Relaxed point defects in MgBeSe2 (Pna21)

Each is one defect in a periodic cell, named by the atoms that it adds and removes. Nearby atoms may have rearranged, and its site needn't be the most stable one. Unless it was free, the lattice is the bulk crystal's, which may come from another functional.

Se in place of one Mg atom (Be16Mg15Se33, charge -2), loosely relaxed in r2SCAN+rVV10:
64
Lattice="-6.7073 -7.9228 6.3808 6.7073 -7.9228 6.3808 -6.7073 7.9228 6.3808" pbc="T T T"
Se 0.72 -2.731 2.533
Se -2.613 -1.142 2.562
Be -0.461 -0.907 3.195
Se -3.645 -3.2 5.447
Se -3.96 4.624 5.421
Se -0.363 -0.944 5.46
Se -0.641 -5.099 5.726
Se -4.191 1.012 5.717
Se -3.944 -6.917 5.828
Se 2.761 -6.709 5.759
Mg -6.061 -2.954 6.169
Be -6.134 -6.903 6.432
Be 0.616 -6.84 6.404
Be -2.812 -5.048 6.404
Be 3.976 -4.924 6.386
Mg 0.664 -3.045 6.385
Mg -2.741 -1.008 6.374
Be -6.305 0.991 6.359
Be -3.047 2.804 6.389
Mg -6.255 4.94 6.37
Se 0.448 -7.053 8.634
Se -2.93 -4.795 8.625
Se 3.847 -4.742 8.63
Se -6.312 0.948 8.58
Se -2.966 3.113 8.622
Se -6.356 -6.933 8.683
Se -5.883 -2.65 8.725
Se -2.613 -9.099 8.868
Se 0.698 -2.774 8.924
Se -2.59 -1.109 8.925
Se 0.767 -10.655 9
Se -9.342 -1.171 8.955
Be -3.813 -10.875 9.543
Mg -3.953 -6.979 9.49
Mg 2.835 -6.913 9.543
Be -7.12 -0.912 9.491
Mg -7.319 3.082 9.55
Be 2.856 -10.87 9.597
Be -0.449 -8.93 9.574
Mg -0.585 -4.913 9.565
Be -3.779 -2.932 9.589
Be -0.461 -0.944 9.618
Mg -3.958 0.966 9.58
Mg -7.232 -4.559 9.784
Se -7.003 -0.553 11.661
Se -3.697 -11.058 11.8
Se -0.504 -8.723 11.821
Se -3.714 -3.106 11.768
Se -0.402 -0.771 11.86
Se -0.614 -13.041 12.046
Se -4.105 -6.756 12.08
Se -7.729 -5.654 12.067
Se -0.764 -5.139 12.104
Se -7.197 -3.154 12.073
Be -2.931 -4.9 12.713
Mg -9.19 -1.386 12.658
Mg -2.802 -1.017 12.749
Mg -2.829 -8.863 12.785
Be -6.204 -7.05 12.829
Se -2.971 -4.781 14.994
Se -6.23 -7.081 15.062
Mg -7.237 -4.836 15.831
Be -3.86 -10.916 15.963
Mg -3.873 -6.947 16.037

Se in place of one Mg atom (Be16Mg15Se33, charge -4), loosely relaxed in r2SCAN+rVV10:
64
Lattice="-6.7073 -7.9228 6.3808 6.7073 -7.9228 6.3808 -6.7073 7.9228 6.3808" pbc="T T T"
Se 0.832 -2.777 2.405
Se -2.567 -1.12 2.583
Be -0.392 -1.005 3.138
Se -0.11 -1.268 5.377
Se -1.416 1.568 5.407
Se -0.716 -5.053 5.545
Se -3.701 -3.044 5.579
Se -4.397 1.05 5.749
Se 2.711 -6.789 5.843
Se -3.934 -6.734 5.788
Mg -2.545 -0.76 6.109
Mg -6.076 4.997 6.211
Be -6.167 -6.868 6.317
Be 0.52 -6.723 6.341
Be 4.058 -5.023 6.353
Be -2.777 -4.887 6.398
Mg -6.135 -2.98 6.366
Be -3.052 2.724 6.356
Mg 0.807 -3.291 6.461
Be -6.382 1.017 6.499
Se -6.299 -6.985 8.618
Se -2.876 -4.739 8.626
Se -2.859 3.108 8.574
Se 0.463 -6.859 8.679
Se -2.541 -1.051 8.742
Se -6.252 0.892 8.741
Se -2.587 -9.039 8.926
Se 0.779 -2.818 8.979
Se -5.945 -2.729 8.96
Se -9.326 -1.082 8.988
Se 0.846 -10.31 9.133
Mg -7.406 3.116 9.241
Be -3.754 -10.911 9.537
Mg -3.935 -6.913 9.467
Mg 2.967 -6.864 9.626
Be -3.727 -2.815 9.554
Be -0.436 -0.918 9.605
Be -0.458 -8.664 9.698
Be -7.118 -0.922 9.655
Mg -3.817 0.968 9.68
Be 2.935 -10.725 9.755
Mg -0.613 -4.836 9.815
Mg -7.067 -4.818 10.052
Se -3.121 -2.879 11.641
Se -3.602 -11.116 11.797
Se -10.305 -3.197 11.823
Se -0.307 -0.74 11.787
Se -0.566 -13.017 11.886
Se -0.553 -8.719 11.947
Se -7.004 -0.671 11.883
Se -4.135 -6.758 12.019
Se -0.68 -5.082 12.314
Be -6.245 -7.239 12.641
Se -6.156 -4.026 12.6
Be -4.041 -4.572 12.711
Mg -9.349 -0.998 12.743
Mg -2.897 -8.853 12.798
Mg -4.933 -1.777 13.048
Se -6.236 -7.128 14.896
Se -2.701 -12.628 15.01
Mg -6.996 -4.66 15.011
Se -3.195 -4.671 14.98
Be -3.74 -10.902 15.968
Mg -3.969 -6.884 15.998

Se in place of one Mg atom (Be16Mg15Se33, charge +1, atomic moments summing to 0.7 μB), loosely relaxed in r2SCAN+rVV10:
64
Lattice="-6.7073 -7.9228 6.3808 6.7073 -7.9228 6.3808 -6.7073 7.9228 6.3808" pbc="T T T"
Se 0.708 -2.796 2.534
Se -2.653 -1.158 2.56
Be -0.486 -1.004 3.19
Se -3.721 -3.138 5.435
Se -0.393 -0.873 5.435
Se -4.047 -6.777 5.733
Se 2.671 -6.738 5.715
Se -0.703 -5.14 5.713
Se -4.076 1.18 5.727
Mg -6.106 -2.997 6.307
Mg -2.766 -0.95 6.349
Be -6.211 -6.945 6.375
Be 0.561 -6.848 6.428
Be -2.862 -4.974 6.375
Be 3.871 -4.941 6.374
Mg 0.613 -3.025 6.362
Be -6.24 1.019 6.37
Be -2.902 2.963 6.403
Mg -6.085 4.927 6.359
Se -6.317 -7.111 8.612
Se 0.401 -7.083 8.629
Se -2.971 -4.796 8.614
Se 3.739 -4.782 8.611
Se -6.32 0.858 8.6
Se -2.957 3.144 8.623
Se -2.648 -9.083 8.928
Se -6.018 -2.786 8.886
Se 0.704 -2.801 8.919
Se -9.362 -1.159 8.914
Se -2.657 -1.155 8.912
Se 0.698 -10.71 9.038
Mg -3.958 -6.966 9.542
Mg -7.306 -4.939 9.489
Mg -0.599 -4.916 9.532
Be -3.86 -2.949 9.461
Be -7.204 -0.972 9.482
Mg -3.951 0.977 9.531
Mg -7.314 3.019 9.533
Be -3.846 -10.884 9.575
Be 2.868 -10.877 9.581
Be -0.503 -8.894 9.575
Mg 2.767 -6.943 9.556
Be -0.495 -1.011 9.567
Se -3.732 -11.055 11.809
Se -0.391 -8.73 11.814
Se -10.416 -3.131 11.805
Se -3.701 -3.114 11.776
Se -0.4 -0.85 11.809
Se -7.101 -0.693 11.763
Se -0.687 -13.061 12.107
Se -4.06 -6.77 12.109
Se -7.479 -5.331 12.058
Se -0.74 -5.084 12.095
Se -6.127 -3.002 12.356
Mg -2.755 -8.895 12.736
Be -6.18 -7.022 12.795
Be -2.877 -5.017 12.809
Mg -9.485 -0.975 12.774
Mg -2.735 -0.888 12.795
Se -6.316 -7.113 15.015
Se -2.988 -4.789 15.011
Be -3.844 -10.888 15.942
Mg -3.954 -6.966 15.94
Mg -7.304 -4.944 15.925

Se in place of one Mg atom (Be16Mg15Se33, charge -1, atomic moments summing to 0.6 μB), loosely relaxed in r2SCAN+rVV10:
64
Lattice="-6.7073 -7.9228 6.3808 6.7073 -7.9228 6.3808 -6.7073 7.9228 6.3808" pbc="T T T"
Se 0.737 -2.75 2.528
Se -2.621 -1.144 2.56
Be -0.463 -0.944 3.196
Se -3.62 -3.156 5.462
Se -0.369 -0.982 5.464
Se -0.66 -5.134 5.73
Se -4.18 1.091 5.721
Se -4.019 -6.81 5.779
Se 2.728 -6.738 5.753
Mg -6.075 -2.942 6.034
Be -6.196 -6.922 6.432
Be 0.586 -6.882 6.395
Be -2.82 -4.995 6.415
Be 3.941 -4.942 6.386
Mg 0.66 -3.081 6.412
Mg -2.751 -0.963 6.397
Be -6.312 1.055 6.38
Be -2.969 2.835 6.402
Mg -6.096 4.944 6.355
Se 0.443 -7.069 8.628
Se -2.944 -4.796 8.638
Se 3.841 -4.749 8.629
Se -5.927 -2.657 8.65
Se -6.317 0.954 8.602
Se -2.941 3.121 8.618
Se -6.339 -6.986 8.674
Se -2.619 -9.084 8.896
Se -9.345 -1.15 8.931
Se 0.729 -2.802 8.96
Se -2.611 -1.133 8.953
Se 0.74 -10.675 9.106
Mg -3.954 -6.976 9.529
Mg 2.827 -6.917 9.542
Be -3.866 -2.937 9.521
Be -7.14 -0.922 9.467
Be -3.813 -10.88 9.552
Be 2.862 -10.857 9.62
Be -0.457 -8.904 9.594
Mg -0.585 -4.93 9.558
Be -0.467 -0.988 9.627
Mg -3.951 0.977 9.572
Mg -7.329 3.088 9.553
Mg -7.195 -4.655 9.663
Se -7.037 -0.655 11.688
Se -3.705 -11.068 11.804
Se -0.493 -8.657 11.826
Se -10.429 -3.187 11.826
Se -3.88 -3.129 11.762
Se -0.417 -0.826 11.868
Se -7.67 -5.7 12.02
Se -0.652 -13.066 12.067
Se -4.091 -6.77 12.105
Se -0.77 -5.047 12.108
Se -6.886 -3.304 12.056
Be -2.961 -4.908 12.741
Mg -9.337 -1.026 12.711
Mg -2.81 -8.883 12.768
Be -6.182 -7.115 12.835
Mg -2.83 -1.033 12.756
Se -2.987 -4.762 14.997
Se -6.261 -7.114 15.059
Mg -7.244 -4.881 15.871
Be -3.811 -10.898 15.963
Mg -3.896 -6.938 15.981

Se in place of one Mg atom (Be16Mg15Se33, charge -3, atomic moments summing to 0.6 μB), relaxed in r2SCAN+rVV10:
64
Lattice="-6.7073 -7.9228 6.3808 6.7073 -7.9228 6.3808 -6.7073 7.9228 6.3808" pbc="T T T"
Se 0.81 -2.766 2.421
Se -2.604 -1.109 2.53
Be -0.425 -0.995 3.101
Se -0.246 -1.224 5.366
Se -0.734 -5.064 5.502
Se -3.731 -3.081 5.553
Se -4.24 1.055 5.706
Se -3.943 -6.771 5.784
Se 2.699 -6.777 5.84
Mg -2.614 -0.864 6.241
Mg -6.048 5.012 6.225
Be -6.179 -6.895 6.291
Be 0.485 -6.724 6.308
Be 4.042 -4.992 6.334
Be -2.792 -4.92 6.378
Mg 0.736 -3.252 6.434
Mg -6.144 -2.993 6.361
Be -3.011 2.793 6.382
Be -6.267 0.995 6.472
Se -6.3 -7.011 8.586
Se -2.882 -4.752 8.617
Se 3.941 -4.716 8.6
Se -2.873 3.121 8.597
Se 0.412 -6.846 8.65
Se -6.219 0.864 8.714
Se -2.564 -1.086 8.817
Se -2.589 -9.042 8.931
Se 0.777 -2.811 8.967
Se -5.944 -2.747 8.951
Se -9.298 -1.085 8.988
Se 0.871 -10.285 9.063
Mg -7.401 3.087 9.168
Be -3.773 -10.893 9.548
Mg -3.938 -6.92 9.471
Mg 2.868 -6.871 9.535
Be -3.749 -2.868 9.577
Be -0.438 -0.946 9.634
Be 2.925 -10.738 9.738
Be -0.459 -8.669 9.674
Be -7.095 -0.934 9.666
Mg -3.819 0.971 9.678
Mg -7.143 -4.846 9.803
Mg -0.623 -4.815 9.817
Se -3.194 -2.979 11.684
Se -3.643 -11.086 11.807
Se -10.293 -3.171 11.817
Se -0.37 -0.762 11.81
Se -0.582 -13.016 11.863
Se -0.493 -8.714 11.92
Se -7.927 -6.089 11.866
Se -6.921 -0.731 11.894
Se -4.156 -6.784 12.033
Se -0.594 -5.102 12.312
Be -6.232 -7.29 12.697
Se -6.242 -4.036 12.712
Mg -9.287 -0.995 12.745
Mg -2.837 -8.842 12.8
Be -4.119 -4.631 12.783
Mg -4.608 -1.46 13.143
Se -6.255 -7.144 14.934
Se -3.208 -4.693 14.981
Mg -7.009 -4.667 15.198
Be -3.745 -10.882 15.962
Mg -3.961 -6.909 15.999

Mg in place of one Se atom (Be16Mg17Se31, charge +2), relaxed in r2SCAN+rVV10:
64
Lattice="-6.7073 -7.9228 6.3808 6.7073 -7.9228 6.3808 -6.7073 7.9228 6.3808" pbc="T T T"
Se 0.691 -2.694 2.55
Se -2.615 -1.065 2.579
Be -0.536 -1.042 3.366
Se -3.759 -3.117 5.451
Se -0.378 -0.817 5.551
Se -4.139 -6.809 5.731
Se 2.605 -6.764 5.735
Se -0.757 -5.122 5.741
Se -4.083 1.16 5.764
Be 0.445 -6.914 6.399
Be 3.793 -5.001 6.382
Be -2.902 -4.931 6.391
Mg -6.111 -2.979 6.388
Mg 0.595 -3.046 6.411
Mg -2.795 -0.952 6.394
Be -6.243 0.98 6.411
Be -2.903 2.942 6.417
Mg -6.073 4.833 6.369
Mg -6.346 -7.169 7.482
Se 0.358 -7.061 8.634
Se -3.066 -4.855 8.633
Se 3.829 -4.826 8.629
Se -6.361 0.826 8.647
Se -3.049 3.142 8.646
Se 0.706 -10.634 8.922
Se -6.041 -2.835 8.949
Se -9.362 -1.213 8.927
Se -2.675 -1.188 8.947
Se -2.725 -9.024 8.959
Se 0.698 -2.846 8.966
Be -3.865 -10.849 9.603
Be 2.858 -10.843 9.61
Be -0.532 -8.858 9.59
Mg 2.703 -6.905 9.589
Mg -7.227 -5.023 9.642
Mg -0.688 -4.944 9.57
Be -3.887 -2.997 9.574
Be -0.548 -1.107 9.584
Be -7.223 -1.014 9.595
Mg -3.994 0.941 9.56
Mg -7.291 3.033 9.567
Mg -4.141 -6.964 9.665
Se -3.754 -11.082 11.835
Se -0.407 -8.76 11.826
Se -10.433 -3.156 11.821
Se -3.766 -3.151 11.82
Se -7.122 -0.819 11.829
Se -0.46 -0.893 11.897
Se -0.682 -13.106 12.115
Se -0.728 -5.144 12.134
Se -4.057 -6.764 12.226
Se -7.415 -5.135 12.208
Be -6.189 -6.878 12.73
Mg -6.121 -2.969 12.747
Mg -2.753 -8.929 12.757
Be -2.857 -4.925 12.803
Mg -9.462 -1.009 12.769
Mg -2.892 -0.978 12.776
Se -2.958 -4.721 15.033
Se -6.314 -7.07 15.277
Mg -3.781 -6.958 15.876
Mg -7.393 -4.752 15.873
Be -3.823 -10.933 15.967
Be -6.223 -6.894 17.567

Mg in place of one Se atom (Be16Mg17Se31, charge +4), relaxed in r2SCAN+rVV10:
64
Lattice="-6.7073 -7.9228 6.3808 6.7073 -7.9228 6.3808 -6.7073 7.9228 6.3808" pbc="T T T"
Se 0.727 -2.845 2.52
Se -2.62 -1.112 2.66
Be -0.398 -1.044 3.151
Se -0.036 -0.875 5.36
Se -3.75 -2.984 5.592
Se -4.044 -6.711 5.75
Se -0.743 -5.132 5.764
Se -4.081 1.113 5.76
Se 2.604 -6.785 5.869
Mg -2.343 -0.829 6.097
Be -6.184 -6.963 6.327
Be 0.436 -6.927 6.441
Be 3.826 -4.981 6.413
Be -2.877 -4.935 6.446
Mg 0.679 -3.106 6.402
Be -6.313 1.131 6.362
Be -2.875 2.956 6.441
Mg -6.07 4.93 6.357
Mg -4.961 -1.055 7.185
Se -6.249 -7.161 8.56
Se -3.053 3.094 8.639
Se 0.302 -7.121 8.668
Se -3.078 -4.78 8.672
Se 3.734 -4.765 8.653
Se -6.304 0.733 8.662
Se -2.805 -1.12 8.784
Se 0.673 -10.772 9.006
Se -2.673 -9.104 9.002
Se 0.672 -2.869 8.951
Mg 2.667 -6.938 9.507
Be -3.857 -10.908 9.611
Be 2.905 -10.826 9.623
Be -0.549 -8.923 9.585
Mg -3.958 -6.988 9.648
Mg -0.658 -4.964 9.574
Be -0.344 -1.035 9.598
Mg -7.313 3.057 9.598
Mg -7.519 -5.37 9.685
Be -3.309 -2.984 9.77
Be -7.624 -0.566 9.815
Mg -3.943 1.011 9.755
Mg 0.472 -11.113 11.598
Se -3.688 -11.097 11.834
Se -0.394 -0.863 11.788
Se -0.406 -8.757 11.934
Se -10.414 -3.158 11.856
Se -3.742 -3.061 11.873
Se -7.141 -0.849 11.873
Se -0.768 -13.183 12.066
Se -0.733 -5.066 12.138
Se -3.976 -6.685 12.179
Se -7.399 -5.175 12.178
Mg -6.14 -3.029 12.744
Mg -2.845 -8.899 12.78
Be -6.098 -6.937 12.774
Be -2.853 -4.894 12.844
Mg -9.53 -0.955 12.829
Mg -2.707 -0.923 12.854
Se -6.309 -7.174 14.977
Se -2.969 -4.742 15.083
Se -2.744 -9.092 15.331
Mg -7.421 -5.104 15.839
Be -3.89 -10.919 16.042
Mg -3.991 -6.907 15.964

Mg in place of one Se atom (Be16Mg17Se31, charge -2), loosely relaxed in r2SCAN+rVV10:
64
Lattice="-6.7073 -7.9228 6.3808 6.7073 -7.9228 6.3808 -6.7073 7.9228 6.3808" pbc="T T T"
Se -2.649 -1.166 2.524
Se 0.672 -2.807 2.574
Be -0.519 -0.929 3.207
Se -3.8 -3.181 5.343
Se -0.442 -0.803 5.452
Se 2.57 -6.827 5.718
Se -0.688 -5.037 5.748
Se -4.089 -6.725 5.788
Se -4.035 1.068 5.803
Be 3.794 -5.033 6.34
Be -6.252 -6.915 6.433
Be -2.867 -4.913 6.383
Mg -6.217 -3.274 6.38
Mg 0.599 -2.924 6.38
Be -6.209 0.845 6.389
Be -2.806 2.908 6.384
Mg -6.103 4.837 6.407
Be 0.448 -6.825 6.49
Mg -2.83 -1.114 6.479
Se 3.689 -4.852 8.584
Se -2.945 -4.727 8.627
Se -3.053 3.063 8.63
Se 0.714 -10.701 8.676
Se 0.407 -7.066 8.707
Se -6.4 -6.964 8.665
Se -6.393 0.57 8.672
Mg -5.672 -2.139 8.837
Se 0.714 -2.826 8.945
Se -2.708 -9.081 8.996
Se -2.274 -1.065 8.983
Mg -7.295 -4.36 9.248
Be 2.809 -10.901 9.491
Be -0.461 -8.979 9.515
Mg -4.003 -6.884 9.521
Mg -3.972 0.762 9.54
Be -3.876 -10.912 9.586
Mg 2.787 -6.993 9.621
Mg -0.63 -4.924 9.596
Be -0.224 -0.903 9.61
Mg -7.23 2.898 9.564
Be -3.517 -2.736 9.651
Be -7.576 -1.214 10.021
Se -3.76 -11.086 11.824
Se -0.366 -8.869 11.761
Se -10.463 -3.217 11.813
Se -0.837 -13.224 11.899
Se -3.582 -3.165 11.871
Mg -6.134 -2.844 11.917
Se -0.276 -0.875 11.872
Se -7.402 -5.131 11.993
Se -4.014 -6.797 12.092
Se -7.362 -0.62 12.101
Se -0.646 -5.224 12.156
Be -6.198 -6.879 12.712
Mg -2.7 -0.959 12.734
Mg -2.699 -8.935 12.762
Be -2.798 -5.018 12.801
Mg -9.695 -1.008 12.865
Se -6.196 -6.999 14.967
Se -2.881 -4.806 15.015
Se -2.822 -9.097 15.352
Mg -7.315 -4.855 15.748
Be -3.888 -10.967 15.934
Mg -3.918 -6.9 16.001

Mg in place of one Se atom (Be16Mg17Se31, charge -4), relaxed in r2SCAN+rVV10:
64
Lattice="-6.7073 -7.9228 6.3808 6.7073 -7.9228 6.3808 -6.7073 7.9228 6.3808" pbc="T T T"
Se 0.695 -2.71 2.613
Be -0.544 -0.93 3.286
Se -3.662 -3.242 5.279
Se -0.598 -0.784 5.515
Se 2.619 -6.836 5.673
Se -4.034 -6.753 5.809
Se -0.623 -5.043 5.822
Se -4.054 1.1 5.807
Mg -6.128 -3.141 6.121
Be 3.836 -5.029 6.337
Be -6.202 -6.918 6.423
Be -2.804 -4.954 6.414
Mg 0.583 -2.843 6.374
Be -6.228 0.995 6.409
Be 0.524 -6.886 6.481
Be -2.797 2.906 6.455
Mg -6.076 4.841 6.451
Mg -3.423 -1.233 6.831
Se 3.808 -4.842 8.587
Mg -5.744 -2.285 8.62
Se -6.576 1.08 8.628
Se -6.361 -7.063 8.653
Se 0.496 -7.073 8.694
Se -2.863 -4.839 8.652
Se -3.147 3.001 8.675
Se 0.649 -10.696 8.857
Se 4.052 -9.088 8.897
Se 0.824 -2.817 8.936
Se -2.693 -9.095 8.965
Se -2.292 -1.239 9.112
Mg -7.059 -4.608 9.221
Be 2.773 -10.895 9.464
Be -0.48 -8.92 9.543
Mg -0.529 -4.918 9.541
Be -3.834 -10.947 9.599
Mg 2.862 -6.961 9.645
Mg -3.983 -6.924 9.559
Be -0.218 -0.963 9.636
Mg -4.444 0.089 9.625
Be -7.337 -0.807 9.727
Mg -7.384 3.179 9.667
Be -3.663 -2.976 9.754
Mg -6.005 -2.82 11.253
Se -0.419 -8.719 11.758
Se -10.44 -3.209 11.838
Se -0.777 -13.192 11.917
Se -3.737 -11.064 11.859
Se -0.223 -0.874 11.887
Se -3.557 -3.151 11.993
Se -7.243 -0.658 11.985
Se -4.052 -6.812 12.117
Se -7.39 -5.062 12.082
Se -0.679 -5.136 12.085
Be -6.278 -6.886 12.715
Mg -2.653 -0.936 12.725
Mg -2.694 -8.909 12.835
Be -2.822 -5.022 12.806
Mg -9.547 -1.023 12.815
Se -6.271 -7.032 14.982
Se -2.986 -4.811 15.013
Se -2.773 -9.03 15.392
Mg -7.418 -4.878 15.704
Be -3.767 -10.943 15.956
Mg -3.99 -6.909 16.01

Mg in place of one Se atom (Be16Mg17Se31, charge +3, atomic moments summing to 0.3 μB), relaxed in r2SCAN+rVV10:
64
Lattice="-6.7073 -7.9228 6.3808 6.7073 -7.9228 6.3808 -6.7073 7.9228 6.3808" pbc="T T T"
Se 0.72 -2.789 2.525
Se -2.639 -1.14 2.614
Be -0.456 -0.996 3.171
Se -0.211 -0.855 5.39
Se -3.74 -3.04 5.584
Se 2.623 -6.768 5.835
Se -4.053 -6.728 5.751
Se -0.726 -5.137 5.759
Se -4.054 1.155 5.753
Mg -2.529 -0.845 6.232
Be -6.197 -6.968 6.349
Be 0.469 -6.921 6.442
Be -2.865 -4.953 6.432
Be 3.824 -4.956 6.398
Mg 0.637 -3.055 6.383
Be -6.206 1.077 6.379
Be -2.867 2.979 6.369
Mg -6.087 4.918 6.358
Mg -5.287 -1.581 7.722
Se -6.304 -7.091 8.586
Se 3.773 -4.736 8.632
Se -3.033 3.134 8.594
Se 0.391 -7.113 8.675
Se -3.007 -4.812 8.672
Se -6.277 0.767 8.674
Se 0.673 -2.85 8.936
Se -2.773 -1.14 8.86
Se 0.682 -10.769 9.012
Se -2.642 -9.083 8.989
Mg 2.772 -6.913 9.548
Mg -7.316 -4.986 9.532
Be -3.849 -10.88 9.59
Be 2.914 -10.852 9.624
Be -0.51 -8.895 9.601
Mg -3.979 -6.991 9.613
Mg -0.604 -4.97 9.596
Be -0.415 -1.033 9.582
Mg -7.301 3.072 9.596
Mg -3.914 1.043 9.71
Be -3.444 -3.027 9.75
Be -7.537 -0.644 9.787
Mg 0.486 -11.114 11.621
Se -3.719 -11.074 11.816
Se -10.433 -3.124 11.827
Se -0.398 -0.867 11.792
Se -0.367 -8.759 11.945
Se -3.738 -3.103 11.88
Se -7.119 -0.848 11.881
Se -0.777 -13.187 12.029
Se -7.391 -5.135 12.093
Se -4.008 -6.722 12.153
Se -0.71 -5.117 12.159
Be -6.149 -6.931 12.732
Mg -2.808 -8.897 12.757
Be -2.849 -4.945 12.835
Mg -6.131 -3.033 12.758
Mg -9.512 -0.954 12.812
Mg -2.724 -0.933 12.82
Se -6.325 -7.17 14.956
Se -2.962 -4.774 15.078
Se -2.717 -9.074 15.318
Mg -7.408 -5.082 15.813
Be -3.881 -10.896 16.001
Mg -4.001 -6.927 15.965

Mg in place of one Se atom (Be16Mg17Se31, charge +1, atomic moments summing to 0.3 μB), relaxed in r2SCAN+rVV10:
64
Lattice="-6.7073 -7.9228 6.3808 6.7073 -7.9228 6.3808 -6.7073 7.9228 6.3808" pbc="T T T"
Se 0.678 -2.811 2.572
Se -2.687 -1.151 2.578
Be -0.511 -1.012 3.165
Se -0.373 -0.802 5.445
Se -3.777 -3.13 5.452
Se 2.61 -6.77 5.742
Se -4.141 -6.811 5.758
Se -0.759 -5.128 5.753
Se -4.08 1.162 5.754
Mg -2.764 -0.955 6.346
Be 0.447 -6.915 6.417
Be 3.807 -5.007 6.41
Be -2.906 -4.928 6.411
Mg -6.12 -2.996 6.409
Mg 0.582 -3.013 6.36
Be -6.243 0.986 6.407
Be -2.892 2.947 6.414
Mg -6.069 4.824 6.405
Mg -6.456 -7.201 7.631
Se -2.995 -4.796 8.64
Se -6.36 0.845 8.648
Se -3.04 3.151 8.646
Se 0.377 -7.072 8.651
Se 3.915 -4.841 8.657
Se 0.641 -10.649 8.932
Se 0.74 -2.852 8.924
Se -9.346 -1.215 8.921
Se -2.649 -1.157 8.913
Se -2.793 -8.964 9
Se -6.009 -2.749 8.953
Be 2.8 -10.865 9.609
Be -3.879 -10.849 9.609
Be -0.581 -8.851 9.598
Mg 2.748 -6.925 9.574
Mg -4.296 -6.819 9.627
Mg -7.034 -5.023 9.626
Mg -0.643 -4.933 9.564
Be -3.859 -2.955 9.553
Be -0.527 -1.128 9.58
Be -7.212 -0.983 9.601
Mg -3.988 0.953 9.558
Mg -7.331 3.006 9.583
Se -3.74 -11.09 11.849
Se -0.404 -8.764 11.835
Se -10.433 -3.151 11.825
Se -3.773 -3.148 11.81
Se -7.143 -0.807 11.845
Se -0.463 -0.927 11.871
Se -0.686 -13.124 12.118
Se -0.733 -5.141 12.127
Se -4.059 -6.759 12.213
Se -7.413 -5.12 12.208
Mg -2.76 -8.915 12.745
Be -6.198 -6.885 12.696
Be -2.871 -4.932 12.802
Mg -6.127 -2.962 12.755
Mg -9.482 -1.002 12.815
Mg -2.884 -0.992 12.792
Se -2.994 -4.744 15.037
Se -6.297 -7.087 15.289
Mg -3.785 -6.978 15.914
Mg -7.394 -4.795 15.879
Be -3.785 -10.951 15.962
Be -6.221 -6.922 17.625

Mg in place of one Se atom (Be16Mg17Se31, charge -1, atomic moments summing to 0.4 μB), loosely relaxed in r2SCAN+rVV10:
64
Lattice="-6.7073 -7.9228 6.3808 6.7073 -7.9228 6.3808 -6.7073 7.9228 6.3808" pbc="T T T"
Se 0.678 -2.778 2.544
Be -0.501 -0.906 3.175
Se -3.728 -3.186 5.322
Se -0.416 -0.815 5.429
Se 2.611 -6.801 5.714
Se -0.671 -5.084 5.704
Se -4.092 -6.731 5.777
Se -4.033 1.095 5.768
Be 3.816 -4.988 6.346
Mg -6.107 -3.209 6.346
Be -6.26 -6.895 6.437
Be -2.829 -4.947 6.352
Mg 0.586 -2.957 6.363
Mg -2.787 -1.069 6.374
Be -6.19 0.848 6.398
Be -2.836 2.934 6.358
Mg -6.118 4.87 6.378
Be 0.473 -6.85 6.453
Se -2.873 -4.837 8.611
Se 3.726 -4.781 8.583
Se -3.026 3.141 8.598
Se 0.466 -7.093 8.676
Se -6.426 -6.907 8.666
Se -6.318 0.539 8.67
Se 0.726 -10.723 8.753
Mg -5.624 -2.095 8.817
Se 4.069 -9.086 8.887
Se 0.641 -2.823 8.934
Se -2.499 -1.133 8.943
Se -2.691 -9.066 8.978
Be 2.878 -10.913 9.485
Be -0.465 -8.945 9.521
Mg -4.043 -6.921 9.534
Mg -7.323 -4.219 9.461
Mg -3.923 0.941 9.538
Mg -7.214 2.892 9.517
Be -3.88 -10.871 9.582
Mg 2.845 -6.954 9.583
Mg -0.563 -4.987 9.616
Be -3.477 -2.997 9.635
Be -0.381 -0.938 9.597
Be -7.639 -1.37 10.003
Se -3.765 -11.068 11.818
Se -0.354 -8.858 11.759
Se -10.475 -3.181 11.795
Se -3.661 -3.176 11.837
Se -0.327 -0.85 11.846
Se -0.793 -13.142 11.957
Se -7.417 -5.141 12.027
Se -4.036 -6.797 12.104
Se -7.291 -0.698 12.056
Se -0.659 -5.219 12.174
Mg -6.164 -2.939 12.449
Mg -2.7 -8.923 12.74
Be -6.214 -6.909 12.724
Mg -2.725 -0.967 12.72
Be -2.828 -5.024 12.789
Mg -9.649 -0.988 12.839
Se -6.301 -7.04 14.972
Se -2.891 -4.836 15.008
Se -2.853 -9.073 15.328
Mg -7.326 -4.869 15.809
Be -3.939 -10.93 15.918
Mg -3.996 -6.902 15.988
